Relaxed structures: Cmcm YGe(001) on Pnma IrSi(010)

3 cells of YGe(001) on 2 of IrSi(010), with [310] along [10-1]; the film is strained by +3.5% and −2.7% in the plane and +0.7% along its normal. The learned potential PET-MAD placed the film on the substrate, for up to three pairs of terminations. DFT then relaxed up to 6 Å on each side of the interface, with the rest of the substrate held and the rest of the film rigid, and the same atoms of each slab alone.

The interface (18 Ge, 32 Ir, 32 Si and 18 Y atoms), relaxed in r2SCAN+rVV10:
100
Lattice="5.5291 6.2437 0 -5.5291 6.2437 0 0 0 38.4" pbc="T T F"
Si 1.036 3.378 7.454
Si -1.73 5.994 7.453
Si 3.8 5.994 7.453
Si 1.036 9.621 7.454
Ir 0.09 1.271 7.578
Ir 0.09 7.515 7.578
Ir -2.675 8.1 7.571
Ir 2.854 8.1 7.571
Ir -2.744 4.443 8.875
Ir 2.785 4.443 8.875
Ir 0.02 4.923 8.876
Ir 0.02 11.167 8.876
Si -1.008 2.734 8.998
Si -3.768 6.637 8.995
Si 1.761 6.637 8.995
Si -1.008 8.977 8.998
Si 1.008 3.557 10.624
Si -1.757 5.809 10.624
Si 3.772 5.809 10.624
Si 1.008 9.801 10.624
Ir -0.012 1.284 10.655
Ir -0.012 7.527 10.655
Ir -2.778 8.083 10.657
Ir 2.751 8.083 10.657
Si -1.003 2.725 12.262
Ir -2.781 4.4 12.262
Ir 2.748 4.4 12.262
Ir -0.017 4.966 12.262
Si -3.767 6.641 12.262
Si 1.762 6.641 12.262
Si -1.003 8.969 12.262
Ir -0.017 11.21 12.262
Ir -0.001 1.289 13.921
Si 0.997 3.533 13.885
Si -1.788 5.843 13.886
Si 3.748 5.838 13.899
Ir -0.014 7.511 13.852
Ir -2.769 8.081 13.856
Ir 2.75 8.094 13.897
Si 0.973 9.755 13.89
Si -1.066 2.785 15.445
Ir 2.719 4.35 15.544
Ir -0.047 5.004 15.549
Si 1.684 6.648 15.486
Si -3.715 6.664 15.518
Ir -0.039 11.195 15.503
Ir -2.801 4.432 15.568
Si -1.003 8.897 15.55
Ir 0.027 1.267 16.958
Si 0.994 3.461 17.067
Si 3.713 5.921 17.052
Ir 2.761 8.097 17.069
Si 0.977 9.709 17.109
Si -1.756 5.884 17.192
Ir -2.727 8.067 17.301
Ir 0.017 7.537 17.358
Si -1.021 2.689 18.548
Ir 2.649 4.381 18.545
Ir -0.088 11.312 18.451
Ir -2.891 4.407 18.613
Ir -0.086 4.918 18.642
Si 1.757 6.608 18.8
Si -3.951 6.717 18.757
Si -0.984 9.176 18.837
Ge 1.19 3.481 20.434
Y -1.491 6.949 20.387
Ge -4.195 5.135 20.647
Y 3.864 5.315 20.868
Ge 1.589 7.541 21.025
Y -1.688 3.398 21.076
Y 1.012 1.251 22.603
Ge -2.2 9.457 22.822
Y 0.908 5.343 22.933
Ge 3.332 7.404 22.909
Y 0.828 9.518 22.918
Ge -2.151 5.431 22.966
Ge 1.542 3.241 24.828
Ge -4.042 5.425 24.826
Y -1.522 3.289 24.888
Y 4.024 5.331 24.87
Ge 1.524 7.442 24.915
Y -1.513 7.46 24.906
Y 1.019 1.2 26.896
Ge -2.038 5.361 26.883
Y 1.019 5.362 26.896
Ge 3.491 7.443 26.883
Ge -2.038 9.524 26.883
Y 1.019 9.525 26.896
Ge 1.57 3.283 28.922
Ge -3.96 5.365 28.922
Ge 1.57 7.446 28.922
Y -1.491 3.279 28.953
Y 4.038 5.36 28.953
Y -1.491 7.441 28.953
Y 1.059 1.199 30.904
Ge -2.35 5.361 30.941
Y 1.06 5.362 30.904
Ge 3.179 7.442 30.941
Ge -2.35 9.523 30.941
Y 1.059 9.524 30.904

The strained slab of Cmcm YGe(001) alone (18 Ge and 18 Y atoms), relaxed in r2SCAN+rVV10:
36
Lattice="5.5291 6.2437 0 -5.5291 6.2437 0 0 0 24" pbc="T T F"
Ge 1.811 3.271 6.933
Ge -3.717 5.353 6.932
Ge 1.811 7.434 6.933
Y -1.592 3.272 7.011
Y 3.935 5.353 7.01
Y -1.592 7.434 7.011
Y 0.925 1.19 8.956
Ge -2.18 5.353 8.977
Y 0.925 5.353 8.957
Ge 3.349 7.434 8.977
Ge -2.18 9.516 8.977
Y 0.926 9.516 8.956
Y -1.554 3.272 10.996
Ge 1.465 3.272 10.996
Ge -4.064 5.353 10.996
Y 3.974 5.353 10.996
Y -1.555 7.434 10.996
Ge 1.465 7.435 10.996
Y 0.881 1.191 12.995
Ge -2.177 5.353 12.982
Y 0.881 5.354 12.995
Ge 3.352 7.434 12.982
Ge -2.177 9.515 12.982
Y 0.881 9.516 12.995
Ge 1.431 3.275 15.021
Ge -4.098 5.356 15.021
Ge 1.431 7.437 15.021
Y -1.63 3.27 15.052
Y 3.9 5.351 15.052
Y -1.63 7.433 15.052
Y 0.921 1.19 17.003
Ge -2.488 5.352 17.04
Y 0.921 5.353 17.003
Ge 3.041 7.433 17.04
Ge -2.488 9.514 17.04
Y 0.921 9.515 17.003
